Relaxed surfaces of MgSn2Rh2 (P-3m1)

Miller indices refer to the conventional cell with roughly a = 4.4 Å, c = 5.4 Å. A slab's termination, or an adsorbate's site, needn't be the most stable one. Unless it was free, the lattice is the bulk crystal's, which may come from another functional.

A (0001) slab (2 Mg, 4 Rh and 4 Sn atoms), relaxed in RPBE:
10
Lattice="4.549 0 0 -2.2745 3.9396 0 0 0 23.4517" pbc="T T F"
Sn 2.275 1.313 7.196
Rh 0 2.626 8.109
Mg 0 0 8.948
Rh 2.275 1.313 9.949
Sn 0 2.626 10.782
Sn 2.275 1.313 12.669
Rh 0 2.626 13.503
Mg 0 0 14.503
Rh 2.275 1.313 15.342
Sn 0 2.626 16.256

A (0001) slab with CO added as an adsorbate (1 C, 6 Mg, 1 O, 12 Rh and 12 Sn atoms), relaxed in RPBE with the first 18 atoms held:
32
Lattice="0 7.8792 0 -6.8236 3.9396 0 0 0 23.4517" pbc="T T F"
Sn -2.275 1.313 5.946
Sn -4.549 5.253 5.946
Sn 0 5.253 5.946
Rh -4.549 2.626 6.859
Rh 0 2.626 6.859
Rh -2.275 6.566 6.859
Mg 0 0 7.698
Mg -2.275 3.94 7.698
Mg -4.549 7.879 7.698
Rh -2.275 1.313 8.699
Rh -4.549 5.253 8.699
Rh 0 5.253 8.699
Sn -4.549 2.626 9.532
Sn 0 2.626 9.532
Sn -2.275 6.566 9.532
Sn -2.275 1.313 11.419
Sn -4.549 5.253 11.419
Sn 0 5.253 11.419
Rh -4.549 2.643 12.262
Rh -6.809 6.558 12.262
Rh -2.289 6.558 12.262
Mg -6.779 3.965 13.216
Mg -2.319 3.965 13.216
Mg -4.549 7.828 13.216
Rh -2.275 1.313 14.085
Rh 0 5.253 14.085
Rh -4.549 5.253 14.36
Sn -0.169 2.724 14.986
Sn -2.106 6.663 14.986
Sn -4.549 10.311 14.986
C -4.549 5.253 16.224
O -4.549 5.253 17.393
